Relaxed surfaces of RbCuSe (P-6m2)

Miller indices refer to the conventional cell with roughly a = 4.2 Å, c = 5.2 Å. A slab's termination, or an adsorbate's site, needn't be the most stable one. Unless it was free, the lattice is the bulk crystal's, which may come from another functional.

A (11-21) slab (16 Cu, 16 Rb and 16 Se atoms), relaxed in r2SCAN+rVV10:
48
Lattice="7.2029 0 0 0 11.035 0 0 0 31.308" pbc="T T F"
Rb 6.922 10.904 7.804
Se 2.319 8.922 8.651
Se 6.019 3.015 8.792
Rb 7.172 6.45 9.369
Cu 4.366 9.109 9.536
Rb 3.423 1.099 9.614
Cu 0.856 3.409 9.603
Cu 5.05 3.937 10.738
Cu 1.422 9.544 10.733
Se 2.577 4.026 10.918
Se 6.138 9.486 10.886
Rb 3.633 7.032 11.793
Rb 0 1.527 11.929
Se 6.078 4.774 12.724
Cu 1.252 4.752 12.762
Cu 4.837 10.246 12.756
Se 2.455 10.267 12.75
Rb 3.687 2.372 13.714
Rb 0.087 7.86 13.699
Se 2.469 5.498 14.712
Cu 4.869 5.512 14.668
Cu 1.249 11.017 14.693
Se 6.047 10.98 14.715
Rb 0.051 3.151 15.649
Rb 3.652 8.636 15.659
Se 2.446 0.807 16.593
Cu 4.851 0.769 16.615
Cu 1.268 6.274 16.64
Se 6.071 6.289 16.596
Rb 3.689 3.926 17.609
Rb 0.085 9.414 17.594
Cu 4.854 7.034 18.546
Cu 1.235 1.541 18.552
Se 6.056 1.519 18.558
Se 2.477 7.012 18.584
Rb 3.601 10.259 19.379
Rb 0.031 4.754 19.515
Se 2.536 2.3 20.422
Se 6.178 7.761 20.39
Cu 5.024 2.242 20.575
Cu 1.448 7.849 20.57
Cu 4.458 8.377 21.705
Rb 7.025 10.688 21.694
Cu 0.764 2.677 21.772
Rb 3.571 5.336 21.939
Se 2.418 8.771 22.516
Se 5.92 2.865 22.657
Rb 3.321 0.882 23.504

A (11-21) slab (8 Cu, 8 Rb and 8 Se atoms), relaxed in r2SCAN+rVV10 with the first 9 atoms held:
24
Lattice="6.5889 0 0 2.6518 6.0317 0 0 0 30.345" pbc="T T F"
Se 5.946 2.448 12.765
Cu 4.634 4.458 12.765
Rb 2.652 1.731 13.728
Cu 5.946 1.014 14.691
Se 3.322 5.035 14.691
Rb 6.616 4.318 15.654
Se 4.634 1.591 16.617
Cu 3.322 3.602 16.617
Rb 1.339 0.874 17.58
Rb 2.855 5.972 7.812
Se 7.357 3.235 8.727
Cu 5.975 4.863 9.429
Rb 3.915 2.441 9.829
Cu 7.166 2.005 10.773
Se 4.527 5.914 10.826
Rb 7.959 5.188 11.942
Se 1.964 4.182 18.421
Cu 4.649 0.138 18.629
Rb 5.358 3.425 19.903
Se 3.193 0.899 20.302
Cu 2.197 3.196 20.557
Cu 7.314 5.562 21.368
Se 8.21 3.953 22.655
Rb 1.268 0.522 23.007

A (11-22) slab (10 Cu, 10 Rb and 10 Se atoms), relaxed in r2SCAN+rVV10:
30
Lattice="6.5889 0 0 0 7.2029 0 0 0 30.4154" pbc="T T F"
Rb 5.272 3.458 7.598
Se 2.085 2.361 7.86
Cu 1.573 4.443 8.499
Cu 0.688 1.379 9.482
Rb 3.934 7.186 9.451
Se 0.582 6.146 9.586
Se 5.892 2.435 11.117
Cu 5.915 4.824 11.131
Rb 2.666 3.591 11.294
Rb 1.329 0.052 12.77
Cu 4.632 1.221 12.768
Se 4.623 6.032 12.779
Se 3.354 2.425 14.427
Rb 0.028 3.626 14.382
Cu 3.324 4.834 14.408
Rb 5.302 0.024 16.034
Cu 2.006 1.233 16.008
Se 1.977 6.027 15.988
Se 0.708 2.431 17.636
Rb 4.002 3.654 17.645
Cu 0.698 4.822 17.647
Rb 2.665 7.192 19.122
Cu 6.004 1.222 19.284
Se 6.027 6.037 19.299
Se 4.748 2.544 20.829
Cu 4.643 4.98 20.934
Rb 1.397 3.584 20.965
Cu 3.758 0.841 21.917
Se 3.246 5.963 22.555
Rb 0.059 7.059 22.818

A (11-20) slab (8 Cu, 8 Rb and 8 Se atoms), relaxed in r2SCAN+rVV10:
24
Lattice="5.1107 0 0 0 7.2029 0 0 0 30.4551" pbc="T T F"
Rb 0 0.023 7.615
Se 2.555 2.312 7.831
Cu 2.555 4.434 8.554
Cu 2.555 1.348 9.972
Rb 0 3.534 10.059
Se 2.555 6.125 10.059
Rb 0 0.048 12.085
Se 2.555 2.434 12.123
Cu 2.555 4.834 12.098
Cu 2.555 1.234 14.199
Rb 0 3.641 14.196
Se 2.555 6.039 14.18
Rb 0 0.04 16.259
Se 2.555 2.438 16.276
Cu 2.555 4.836 16.256
Se 2.555 6.035 18.332
Cu 2.555 1.232 18.357
Rb 0 3.649 18.37
Se 2.555 2.524 20.396
Rb 0 7.135 20.396
Cu 2.555 4.95 20.483
Cu 2.555 0.832 21.901
Se 2.555 5.913 22.625
Rb 0 3.625 22.841

A (21-30) slab (10 Cu, 10 Rb and 10 Se atoms), relaxed in r2SCAN+rVV10 with the first 12 atoms held:
30
Lattice="5.1107 0 0 0 11.0026 0 0 0 29.0585" pbc="T T F"
Cu 2.555 9.431 12.034
Se 2.555 7.073 12.487
Rb 0 4.715 12.941
Cu 2.555 2.358 13.395
Se 2.555 0 13.849
Rb 0 8.645 14.302
Cu 2.555 6.287 14.756
Se 2.555 3.93 15.21
Rb 0 1.572 15.664
Cu 2.555 10.217 16.117
Se 2.555 7.859 16.571
Rb 0 5.501 17.025
Se 2.555 6.06 8.292
Rb 0 3.866 8.433
Cu 2.555 8.291 8.481
Se 2.555 10.164 9.758
Cu 2.555 1.4 9.902
Rb 0 7.773 10.148
Cu 2.555 5.621 10.588
Se 2.555 3.26 11.158
Rb 0 0.714 11.631
Cu 2.555 3.289 17.518
Se 2.555 0.885 17.861
Rb 0 9.28 18.354
Cu 2.555 7.058 18.87
Se 2.555 4.715 19.398
Cu 2.555 10.513 19.652
Rb 0 2.286 19.897
Se 2.555 8.559 20.738
Rb 0 6.431 21.275
